Relaxed point defects in K2Cu2ZrS4 (C2/m)

Each is one defect in a periodic cell, named by the atoms that it adds and removes. Nearby atoms may have rearranged, and its site needn't be the most stable one. Unless it was free, the lattice is the bulk crystal's, which may come from another functional.

One S vacancy (Cu16K16S31Zr8), relaxed in r2SCANh:
71
Lattice="2.4438 7.6068 -7.0501 4.8876 0 -14.1002 -11.4807 0 -7.0499" pbc="T T T"
S -5.792 1.891 -22.731
S -5.778 5.701 -22.736
S -1.911 5.697 -22.4
Zr -6.576 3.793 -21.169
Cu -4.051 5.622 -21.21
Zr 0.356 5.698 -21.156
Cu -4.204 1.294 -21.096
Cu -2.163 3.771 -21.058
S -4.288 3.624 -19.958
S 2.656 5.71 -19.897
S -0.416 3.807 -19.554
K -2.571 1.873 -18.085
K 4.379 3.802 -18.067
K -2.609 5.676 -18.085
K -6.078 0 -17.172
K 0.884 1.925 -17.214
K -6.056 3.835 -17.165
K 0.893 5.705 -17.174
S -1.287 0 -15.71
S -8.222 1.906 -15.686
S -1.265 3.793 -15.704
S -8.236 5.716 -15.681
S 2.542 0 -15.396
S -4.355 1.91 -15.35
S 2.623 3.788 -15.335
S -4.33 5.718 -15.332
Cu 0.409 0 -14.173
Zr 4.717 0 -14.187
Cu -6.495 1.985 -14.16
Cu 0.462 3.798 -14.184
Zr -2.087 1.909 -14.106
Zr -9.02 3.814 -14.119
Zr -2.096 5.712 -14.128
Cu -4.611 0 -14.013
Cu 2.335 1.877 -13.991
Cu -4.607 3.836 -14.008
Cu 2.374 5.697 -13.993
Cu -6.647 6.313 -14.045
S -6.734 0 -12.873
S -6.732 3.983 -12.908
S 0.225 5.7 -12.856
S 0.212 1.897 -12.846
S -2.87 0 -12.506
S 4.111 1.86 -12.504
S -2.859 3.8 -12.504
S 4.126 5.692 -12.492
K 1.917 0 -10.996
K -5.053 1.931 -11.035
K 1.935 3.805 -11.016
K -5.015 5.734 -11.035
K -1.56 5.682 -10.164
K -8.503 0 -10.1
K -1.551 1.902 -10.124
K -8.5 3.772 -10.115
S -3.695 0 -8.657
S -3.709 3.814 -8.654
S 0.188 0 -8.283
S -6.773 1.889 -8.282
S 0.179 3.819 -8.285
Cu -1.978 0 -7.126
Zr -4.54 1.895 -7.077
Cu -1.981 3.809 -7.134
Zr 2.435 0 -7.034
Cu -7.012 0 -6.931
Cu -0.069 1.91 -6.943
Cu -0.108 5.73 -6.941
S -2.218 1.907 -5.806
S 1.667 5.747 -5.454
S -5.29 0 -5.44
S 1.682 1.915 -5.441
K -0.506 0 -3.991
